Relaxed crystal structures

LaBiO2 (R-3m), relaxed in r2SCAN+rVV10:
{"group": "R-3m", "cell": {"a": 3.748, "c": 20.636}, "sites": [["La", "3a", 0, 0, 0], ["Bi", "3b", 0, 0, 0.5], ["O", "6c", 0, 0, 0.386]]}

LaBiO2 (P21/m), relaxed in r2SCAN+rVV10:
{"group": "P2_1/m", "cell": {"a": 6.482, "b": 3.758, "c": 7.213, "beta": 108.35}, "sites": [["La", "2e", 0.2412, 0.25, -0.0284], ["Bi", "2e", 0.7184, 0.25, 0.5078], ["O", "2e", 0.6208, 0.25, 0.168], ["O", "2e", 0.8462, 0.25, 0.8543]]}

LaBiO2 (P63/mmc), no spin, relaxed in r2SCAN+rVV10:
{"group": "P6_3/mmc", "cell": {"a": 3.746, "c": 13.759}, "sites": [["La", "2a", 0, 0, 0], ["Bi", "2c", "1/3", "2/3", 0.25], ["O", "4f", "1/3", "2/3", 0.0791]]}

LaBiO2 (R-3m), relaxed in r2SCAN+rVV10:
{"group": "R-3m", "cell": {"a": 3.87, "c": 38.864}, "sites": [["La", "6c", 0, 0, 0.126], ["Bi", "6c", 0, 0, 0.3714], ["O", "6c", 0, 0, 0.1891], ["O", "6c", 0, 0, 0.4247]]}

LaBiO2 (P21/m), no spin, relaxed in r2SCAN+rVV10:
{"group": "P2_1/m", "cell": {"a": 4.368, "b": 3.949, "c": 10.872, "beta": 109.41}, "sites": [["La", "2e", 0.3438, 0.25, 0.1169], ["Bi", "2e", 0.2449, 0.75, 0.421], ["O", "2e", 0.2266, 0.75, -0.0307], ["O", "2e", 0.4084, 0.75, 0.2602]]}

LaBiO2 (P-1), relaxed in r2SCAN+rVV10:
{"group": "P-1", "cell": {"a": 6.838, "b": 6.892, "c": 35.254, "alpha": 88.15, "beta": 94.37, "gamma": 119.71}, "sites": [["La", "2i", 0.3518, 0.335, 0.0435], ["La", "2i", 0.6852, 0.0017, 0.0435], ["La", "2i", 0.0186, 0.6683, 0.0436], ["La", "2i", 0.3813, 0.0052, 0.127], ["La", "2i", 0.7132, 0.6712, 0.1269], ["La", "2i", 0.0472, 0.3371, 0.1269], ["La", "2i", 0.4174, 0.3414, 0.2145], ["La", "2i", 0.751, 0.008, 0.2145], ["La", "2i", 0.0839, 0.6747, 0.2139], ["O", "2i", 0.3425, 0.0008, 0.0253], ["O", "2i", 0.6761, 0.6676, 0.0254], ["O", "2i", 0.0093, 0.3343, 0.0253], ["O", "2i", 0.033, 0.0037, 0.0853], ["O", "2i", 0.3665, 0.6698, 0.0852], ["O", "2i", 0.699, 0.3358, 0.0852], ["O", "2i", 0.3901, 0.338, 0.1454], ["O", "2i", 0.7224, 0.0052, 0.1454], ["O", "2i", 0.0571, 0.6727, 0.1453], ["O", "2i", 0.4103, 0.0085, 0.1961], ["O", "2i", 0.7401, 0.674, 0.1952], ["O", "2i", 0.0748, 0.3386, 0.1951], ["O", "2i", 0.0879, 0.004, 0.2511], ["O", "2i", 0.4244, 0.6622, 0.2511], ["O", "2i", 0.7825, 0.3593, 0.2508], ["O", "2i", 0.7429, 0.0112, 0.3049], ["O", "2i", 0.4578, 0.3032, 0.3057], ["O", "2i", 0.1707, 0.7282, 0.3109], ["Bi", "2i", 0.1271, 0.0168, 0.3084], ["Bi", "2i", 0.7883, 0.3417, 0.308], ["Bi", "2i", 0.4589, 0.6821, 0.3084], ["Bi", "2i", 0.2238, 0.2413, 0.5017], ["Bi", "2i", 0.701, 0.2662, 0.5026], ["Bi", "2i", 0.1555, 0.263, 0.4105], ["Bi", "2i", 0.6891, 0.2294, 0.4127], ["Bi", "2i", 0.2436, 0.7502, 0.4072], ["Bi", "2i", 0.7757, 0.715, 0.4074]]}

LaBiO2 (P-3), relaxed in r2SCAN+rVV10:
{"group": "P-3", "cell": {"a": 7.782, "c": 28.514}, "sites": [["La", "6g", 0.167, 0.3347, 0.0526], ["La", "2d", "2/3", "1/3", 0.054], ["La", "6g", 0.3281, 0.1643, 0.1628], ["La", "2d", "1/3", "2/3", 0.1639], ["La", "2d", "2/3", "1/3", 0.279], ["Bi", "6g", 0.2058, 0.3406, 0.2681], ["Bi", "2c", 0, 0, 0.3959], ["Bi", "2d", "1/3", "2/3", 0.399], ["Bi", "2d", "2/3", "1/3", 0.4032], ["Bi", "6g", 0.3247, -0.0047, 0.4559], ["O", "1a", 0, 0, 0], ["O", "3e", 0.5, 0, 0], ["O", "6g", 0.3323, 0.1667, 0.0767], ["O", "2d", "1/3", "2/3", 0.0766], ["O", "6g", 0.1696, 0.3394, 0.1387], ["O", "2d", "2/3", "1/3", 0.1402], ["O", "2c", 0, 0, 0.2096], ["O", "6g", 0.4568, 0.451, 0.2178], ["O", "6g", 0.3532, 0.2301, 0.3054], ["O", "2d", "1/3", "2/3", 0.2829]]}

LaBiO2 (Cmcm), relaxed in r2SCAN+rVV10:
{"group": "Cmcm", "cell": {"a": 4.026, "b": 61.767, "c": 3.993}, "sites": [["La", "4c", 0, 0.1366, 0.25], ["La", "4c", 0, 0.229, 0.25], ["La", "4c", 0, 0.3218, 0.25], ["Bi", "4c", 0, 0.0465, 0.25], ["Bi", "4c", 0, 0.4061, 0.25], ["Bi", "4c", 0, 0.4771, 0.25], ["O", "4c", 0, 0.6094, 0.25], ["O", "4c", 0, 0.6598, 0.25], ["O", "4c", 0, 0.7458, 0.25], ["O", "4c", 0, 0.7956, 0.25], ["O", "4c", 0, 0.8439, 0.25], ["O", "4c", 0, 0.8919, 0.25]]}

LaBiO2 (P21/m), relaxed in r2SCAN+rVV10:
{"group": "P2_1/m", "cell": {"a": 6.697, "b": 4.062, "c": 13.06, "beta": 100.61}, "sites": [["La", "2e", 0.1267, 0.25, 0.1183], ["La", "2e", 0.3748, 0.25, 0.8786], ["Bi", "2e", 0.9631, 0.25, 0.3785], ["Bi", "2e", 0.6917, 0.25, 0.6203], ["O", "2e", 0.0566, 0.25, 0.9329], ["O", "2e", 0.4468, 0.25, 0.0671], ["O", "2e", 0.8305, 0.25, 0.2213], ["O", "2e", 0.673, 0.25, 0.7777]]}

LaBiO2 (P-1), relaxed in r2SCAN+rVV10:
{"group": "P-1", "cell": {"a": 6.765, "b": 4.026, "c": 35.766, "alpha": 89.37, "beta": 88.56, "gamma": 90.02}, "sites": [["La", "2i", 0.326, -0.0042, 0.0429], ["La", "2i", 0.8259, 0.4958, 0.0428], ["La", "2i", 0.6638, -0.0124, 0.1251], ["La", "2i", 0.1637, 0.4873, 0.1251], ["La", "2i", 0.3169, -0.0217, 0.211], ["La", "2i", 0.8172, 0.4798, 0.2111], ["O", "2i", 0.6666, -0.0025, 0.0249], ["O", "2i", 0.1666, 0.4975, 0.0249], ["O", "2i", -0.0051, -0.0083, 0.084], ["O", "2i", 0.4952, 0.4915, 0.084], ["O", "2i", 0.3233, -0.0144, 0.1432], ["O", "2i", 0.8232, 0.4859, 0.1433], ["O", "2i", 0.6558, -0.019, 0.1925], ["O", "2i", 0.1557, 0.4807, 0.1924], ["O", "2i", -0.0206, -0.02, 0.2468], ["O", "2i", 0.4779, 0.471, 0.247], ["O", "2i", 0.3089, -0.0421, 0.3018], ["O", "2i", 0.8082, 0.483, 0.3011], ["Bi", "2i", -0.0287, -0.0243, 0.3031], ["Bi", "2i", 0.4725, 0.4645, 0.3031], ["Bi", "2i", 0.1759, 0.7228, 0.3966], ["Bi", "2i", 0.6274, 0.8105, 0.3978], ["Bi", "2i", 0.1165, 0.2171, 0.4576], ["Bi", "2i", 0.6641, 0.3046, 0.4589]]}

LaBiO2 (R-3m), relaxed in r2SCAN+rVV10:
{"group": "R-3m", "cell": {"a": 3.996, "c": 105.247}, "sites": [["La", "6c", 0, 0, 0.6811], ["La", "6c", 0, 0, 0.3753], ["La", "6c", 0, 0, 0.7376], ["O", "6c", 0, 0, 0.3418], ["O", "6c", 0, 0, 0.0282], ["O", "6c", 0, 0, 0.7147], ["O", "6c", 0, 0, 0.3981], ["O", "6c", 0, 0, 0.0829], ["O", "6c", 0, 0, 0.768], ["Bi", "6c", 0, 0, 0.102], ["Bi", "6c", 0, 0, 0.4662], ["Bi", "6c", 0, 0, 0.1505]]}

LaBiO2 (P-1), relaxed in r2SCAN+rVV10:
{"group": "P-1", "cell": {"a": 6.955, "b": 6.559, "c": 12.579, "alpha": 90.98, "beta": 82.55, "gamma": 116.32}, "sites": [["La", "2i", 0.293, 0.3286, 0.1361], ["La", "2i", 0.6165, -0.0293, 0.1265], ["La", "2i", -0.0129, 0.6776, 0.1122], ["O", "2i", 0.3236, 0.0094, 0.0603], ["O", "2i", 0.6447, 0.6315, 0.0797], ["O", "2i", -0.0371, 0.3055, 0.0817], ["O", "2i", 0.0171, -0.0353, 0.2468], ["O", "2i", 0.4763, 0.1841, 0.2679], ["O", "2i", 0.2608, 0.6717, 0.2191], ["Bi", "2i", 0.1981, -0.1258, 0.3446], ["Bi", "2i", 0.3322, 0.194, 0.5851], ["Bi", "2i", 0.6936, 0.358, 0.3904]]}

LaBiO2 (C2/m), relaxed in r2SCAN+rVV10:
{"group": "C2/m", "cell": {"a": 6.963, "b": 12.064, "c": 35.018, "beta": 93.81}, "sites": [["La", "4i", 0.125, 0, 0.3747], ["La", "4i", 0.181, 0, 0.5432], ["La", "4i", 0.2374, 0, 0.7119], ["La", "8j", 0.125, 0.3333, 0.3748], ["La", "8j", 0.1811, 0.3334, 0.5432], ["La", "8j", 0.2372, 0.3333, 0.7119], ["Bi", "4i", 0.0334, 0, 0.1009], ["Bi", "4i", 0.3496, 0, 0.0485], ["Bi", "4i", 0.3912, 0, 0.1947], ["Bi", "8j", 0.0334, 0.3333, 0.101], ["Bi", "8j", 0.0982, 0.1631, 0.8053], ["Bi", "8j", 0.1507, 0.1667, 0.9515], ["O", "4i", 0.102, 0, 0.3057], ["O", "4i", 0.1582, 0, 0.4745], ["O", "4i", 0.2135, 0, 0.6433], ["O", "4i", 0.2172, 0, 0.8032], ["O", "4i", 0.4306, 0, 0.2521], ["O", "4i", 0.4719, 0, 0.4158], ["O", "8j", 0.028, 0.1666, 0.5842], ["O", "8j", 0.0892, 0.1733, 0.7479], ["O", "8j", 0.1024, 0.3333, 0.3069], ["O", "8j", 0.1582, 0.3333, 0.4745], ["O", "8j", 0.207, 0.1414, 0.1968], ["O", "8j", 0.2148, 0.3338, 0.6433]]}

LaBiO2 (Cccm), relaxed in r2SCAN+rVV10:
{"group": "Cccm", "cell": {"a": 7.707, "b": 22.417, "c": 11.642}, "sites": [["La", "8g", 0.249, 0, 0.25], ["La", "8l", 0.0008, 0.4169, 0], ["La", "8l", 0.0019, 0.0841, 0], ["Bi", "8l", 0.0589, 0.7501, 0], ["Bi", "16m", 0.2211, 0.3308, 0.2559], ["O", "8i", 0, 0, 0.1207], ["O", "8j", 0, 0.5, 0.1216], ["O", "16m", 0.2489, 0.3988, 0.1288], ["O", "16m", 0.249, 0.0985, 0.3717]]}

LaBiO2 (Cccm), relaxed in r2SCAN:
{"group": "Cccm", "cell": {"a": 7.749, "b": 22.623, "c": 11.681}, "sites": [["La", "8g", 0.2489, 0, 0.25], ["La", "8l", 0.0006, 0.4176, 0], ["La", "8l", 0.0022, 0.0834, 0], ["Bi", "8l", 0.0608, 0.7497, 0], ["Bi", "16m", 0.2198, 0.3322, 0.2558], ["O", "8i", 0, 0, 0.1207], ["O", "8j", 0, 0.5, 0.1216], ["O", "16m", 0.2484, 0.3995, 0.1286], ["O", "16m", 0.2489, 0.0979, 0.3719]]}
